Relaxed surfaces of S2Pr2AsZn4Se3 (R3m)

Miller indices refer to the conventional cell with roughly a = 4.0 Å, c = 58.5 Å. A slab's termination, or an adsorbate's site, needn't be the most stable one. Unless it was free, the lattice is the bulk crystal's, which may come from another functional.

A (0 1 -1 11) slab (4 As, 8 Pr, 8 S, 12 Se and 16 Zn atoms), relaxed in PBEsol with the first 19 atoms held:
48
Lattice="4.0452 0 0 2.0226 23.3879 0 0 0 27.0289" pbc="T T F"
Zn 2.023 6.074 11.495
Se 4.045 4.791 12.049
Zn 4.045 17.559 12.056
Pr 4.045 9.944 12.641
S 2.023 12.009 12.601
Pr 4.045 14.062 12.553
As 2.023 16.256 12.597
S 2.023 8.013 12.77
Zn 2.023 20.878 12.841
Se 4.045 19.594 13.394
Zn 2.023 0.825 13.635
Se 2.023 22.922 14.184
Zn 4.045 4.15 14.423
Se 2.023 2.867 14.977
Zn 2.023 15.635 14.984
S 4.045 10.085 15.529
Pr 2.023 12.138 15.481
As 4.045 14.332 15.525
Pr 2.023 8.02 15.569
Se 4.045 3.104 8.207
Zn 2.023 4.307 8.424
Se 2.023 6.635 9.039
Zn 4.045 7.879 9.31
S 4.045 13.954 9.533
As 4.045 18.039 9.465
S 4.045 10.031 9.694
Zn 2.023 19.209 9.721
Pr 2.023 15.905 9.759
Pr 2.023 11.989 9.886
Se 2.023 21.508 10.353
Zn 4.045 2.795 10.647
Zn 4.045 22.733 10.55
Se 2.023 1.565 11.252
S 4.045 6.092 15.693
Zn 4.045 19.123 15.908
Se 2.023 17.723 16.226
Zn 2.023 22.317 16.723
Se 4.045 21.067 17.21
Zn 2.023 2.134 17.449
Se 4.045 0.98 17.974
Zn 4.045 13.596 17.995
Pr 4.045 10.169 18.303
Zn 2.023 16.428 18.256
Pr 4.045 5.841 18.414
S 2.023 8.061 18.504
As 2.023 12.222 18.5
S 2.023 4.143 18.779
Se 4.045 15.65 19.276

A (0 1 -1 11) slab (4 As, 8 Pr, 8 S, 12 Se and 16 Zn atoms), relaxed in PBEsol with the first 19 atoms held:
48
Lattice="4.0452 0 0 2.0226 23.3879 0 0 0 27.0311" pbc="T T F"
S 2.023 4.313 11.813
Pr 4.045 6.366 11.765
As 2.023 8.559 11.81
Pr 4.045 2.248 11.854
S 2.023 0.317 11.982
Zn 2.023 13.182 12.053
Se 4.045 11.897 12.606
Zn 4.045 16.517 12.847
Se 2.023 15.225 13.396
Zn 2.023 19.842 13.635
Zn 2.023 7.938 14.196
Se 4.045 18.559 14.189
S 4.045 2.389 14.741
Pr 2.023 4.442 14.693
As 4.045 6.635 14.737
Pr 2.023 0.324 14.781
S 2.023 21.781 14.909
Zn 4.045 11.258 14.981
Se 2.023 9.973 15.534
Se 4.045 22.218 8.215
Zn 4.045 0.095 8.467
As 4.045 10.293 8.59
S 4.045 6.201 8.745
S 4.045 2.283 8.939
Zn 2.023 11.432 8.902
Pr 2.023 8.142 8.972
Pr 2.023 4.235 9.087
Se 2.023 13.736 9.567
Zn 4.045 14.913 9.814
Se 4.045 17.202 10.358
Zn 2.023 18.451 10.549
Zn 4.045 21.873 10.596
Zn 4.045 9.88 11.152
Se 2.023 20.638 11.296
Zn 2.023 14.715 15.938
Se 4.045 13.361 16.225
Zn 4.045 17.876 16.695
Zn 4.045 5.977 17.224
Se 2.023 16.689 17.231
Pr 4.045 2.505 17.523
Pr 2.023 21.582 17.63
S 2.023 0.363 17.724
As 2.023 4.543 17.691
Zn 2.023 9.175 17.988
S 4.045 19.85 17.981
Zn 4.045 12.058 18.283
Se 4.045 7.955 18.534
Se 2.023 11.301 19.251

A (11-20) slab (6 As, 12 Pr, 12 S, 18 Se and 24 Zn atoms), relaxed in PBEsol:
72
Lattice="7.0065 0 0 2.3355 19.5446 0 0 0 25.673" pbc="T T F"
S 6.872 0.061 7.643
As 4.711 6.6 7.552
S 2.293 3.228 7.742
Se 2.39 10.113 7.673
Se 7.029 13.282 7.712
Se 4.69 16.522 7.699
Pr 4.57 1.54 7.937
Pr 7.025 4.958 7.929
Zn 2.793 7.846 8.254
Zn 2.619 17.51 8.347
Zn 7.3 11.008 8.388
Zn 4.961 14.25 8.384
Zn 5.739 7.484 9.612
Pr 1.079 1.541 9.73
S 5.788 3.253 9.747
Zn 3.459 10.774 9.749
S 3.441 0.007 9.812
Pr 3.475 4.955 9.754
As 1.133 6.807 9.779
Zn 8.113 14.012 9.753
Zn 5.776 17.213 9.754
Se 5.772 9.937 9.874
Se 3.436 13.219 9.902
Se 8.116 16.458 9.888
S 6.979 0.013 11.817
Pr 4.642 1.592 11.84
S 2.285 3.237 11.767
Pr 6.955 4.888 11.849
As 4.644 6.783 11.789
Se 2.288 9.991 11.788
Se 6.96 13.206 11.797
Se 4.63 16.452 11.803
Zn 2.301 7.545 11.874
Zn 6.955 10.746 11.884
Zn 4.634 14.005 11.903
Zn 2.301 17.251 11.896
Pr 1.138 1.592 13.833
Pr 3.452 4.888 13.824
Zn 5.804 7.545 13.799
Zn 3.452 10.746 13.789
Zn 8.138 14.005 13.77
Zn 5.805 17.251 13.777
S 3.476 0.013 13.856
S 5.789 3.237 13.906
As 1.141 6.783 13.884
Se 5.791 9.991 13.885
Se 3.456 13.206 13.877
Se 8.133 16.452 13.87
Se 2.269 9.937 15.799
Se 6.939 13.219 15.771
Se 4.613 16.458 15.785
S 6.944 0.007 15.861
Pr 4.582 1.541 15.943
S 2.285 3.253 15.926
Pr 6.979 4.955 15.919
As 4.636 6.807 15.894
Zn 6.962 10.774 15.924
Zn 4.61 14.012 15.92
Zn 2.273 17.213 15.919
Zn 2.236 7.484 16.061
Zn 3.796 11.008 17.285
Zn 8.464 14.25 17.289
Zn 6.122 17.51 17.326
Zn 6.296 7.846 17.419
Pr 1.067 1.54 17.736
Pr 3.522 4.958 17.744
S 5.796 3.228 17.931
S 3.369 0.061 18.03
Se 5.893 10.113 18
Se 3.526 13.282 17.961
Se 8.194 16.522 17.974
As 1.208 6.6 18.121

A (0001) slab (1 As, 2 Pr, 2 S, 3 Se and 4 Zn atoms), relaxed in PBEsol with the first 5 atoms held:
12
Lattice="4.0452 0 0 -2.0226 3.5033 0 0 0 32.7846" pbc="T T F"
Pr 0 0 12.716
As 2.023 1.168 14.574
Zn 0 2.336 15.366
Se 0 2.336 17.8
Zn 0 0 18.57
S 0 0 7.778
Pr 2.023 1.168 9.137
S 0 2.336 11.003
Se 0 0 21.057
Zn 2.023 1.168 21.78
Se 2.023 1.168 24.338
Zn 0 2.336 24.81

A (11-23) slab (6 As, 12 Pr, 12 S, 18 Se and 24 Zn atoms), relaxed in PBEsol with the first 26 atoms held:
72
Lattice="7.0065 0 0 -1.1678 19.649 0 0 0 27.4573" pbc="T T F"
S 2.336 2.835 11.63
Pr 0 4.515 11.804
As 4.671 6.362 11.995
Zn 2.336 7.15 12.076
Se 2.336 9.572 12.327
Zn 0 10.338 12.406
Se 0 12.77 12.658
Zn 4.671 13.544 12.738
Se 4.671 15.974 12.99
Zn 2.336 16.738 13.069
S 2.336 19.046 13.307
Pr 1.168 0.932 13.466
S 5.839 2.627 13.642
Pr 3.503 4.307 13.816
As 1.168 6.154 14.007
Zn 5.839 6.942 14.088
Se 5.839 9.364 14.339
Zn 3.503 10.13 14.418
Se 3.503 12.562 14.67
Zn 1.168 13.336 14.75
Se 1.168 15.766 15.001
Zn 5.839 16.53 15.081
S 5.839 18.837 15.319
Pr 4.671 0.724 15.478
S 2.336 2.418 15.654
Pr 0 4.098 15.827
As 4.683 6.581 7.754
Pr -0.058 4.998 7.954
Se 2.441 10.09 8.21
Zn 2.787 7.783 8.603
Se 0.072 13.238 8.571
Se 4.754 16.467 8.894
Zn 0.337 10.909 8.991
S 2.326 19.559 9.139
Zn 5.008 14.142 9.321
S 5.863 3.046 9.501
Pr 1.213 1.351 9.585
Zn 2.691 17.404 9.634
Pr 3.565 4.745 9.871
As 1.149 6.591 9.946
Zn 5.749 7.277 9.922
Se 5.806 9.696 10.35
Zn 3.485 10.532 10.365
Se 3.467 12.954 10.702
Zn 1.135 13.761 10.693
Se 1.146 16.185 11.014
Zn 5.807 16.963 11.029
S 5.813 19.274 11.282
Pr 4.664 1.196 11.391
As 4.662 5.927 16.058
Zn 2.276 6.6 16.252
Se 2.306 9.077 16.276
Zn -0.008 9.885 16.467
Se -0.035 12.332 16.611
Zn 4.641 13.105 16.802
Se 4.66 15.549 16.974
Zn 2.312 16.278 17.118
S 2.333 18.607 17.348
Pr 1.16 0.519 17.601
Zn 6.276 6.855 17.627
S 5.807 2.146 17.738
Pr 3.389 3.833 17.823
Zn 3.83 9.985 17.865
As 1.175 5.558 18.184
Zn 1.506 13.195 18.213
Se 5.928 9.043 18.471
Zn -0.8 16.438 18.578
Se 3.575 12.177 18.768
Se 1.263 15.385 19.112
Pr 4.697 0.246 19.369
S 5.893 18.451 19.514
S 2.568 1.894 19.625

A (0001) slab (4 As, 8 Pr, 8 S, 12 Se and 16 Zn atoms), relaxed in PBEsol with the first 20 atoms held:
48
Lattice="8.0904 0 0 4.0452 7.0065 0 0 0 32.7846" pbc="T T F"
Pr 0 0 12.716
Pr 4.045 0 12.716
Pr 2.023 3.503 12.716
Pr 6.068 3.503 12.716
As 2.023 1.168 14.574
As 6.068 1.168 14.574
As 4.045 4.671 14.574
As 8.09 4.671 14.574
Zn 4.045 2.336 15.366
Zn 8.09 2.336 15.366
Zn 6.068 5.839 15.366
Zn 10.113 5.839 15.366
Se 4.045 2.336 17.8
Se 8.09 2.336 17.8
Se 6.068 5.839 17.8
Se 10.113 5.839 17.8
Zn 0 0 18.57
Zn 4.045 0 18.57
Zn 2.023 3.503 18.57
Zn 6.068 3.503 18.57
S 0 0 7.77
S 4.045 0 7.77
S 2.023 3.503 7.77
S 6.068 3.503 7.77
Pr 2.023 1.168 9.129
Pr 6.068 1.168 9.129
Pr 4.045 4.671 9.129
Pr 8.09 4.671 9.129
S 4.045 2.335 10.998
S 8.09 2.335 10.998
S 6.068 5.839 10.998
S 10.113 5.839 10.998
Se 6.067 3.504 21.022
Se 10.112 3.508 21.013
Se 8.093 7.005 21.012
Se 12.131 7.006 21.013
Zn 2.022 1.169 21.77
Zn 6.067 1.16 21.839
Zn 4.036 4.677 21.839
Zn 8.097 4.677 21.839
Se 6.066 0.992 24.293
Se 2.021 1.169 24.256
Zn 4.183 2.418 24.333
Zn 7.95 2.417 24.333
Se 3.889 4.762 24.293
Se 8.243 4.761 24.293
Zn 6.066 5.679 24.333
Zn 10.104 5.844 26.876
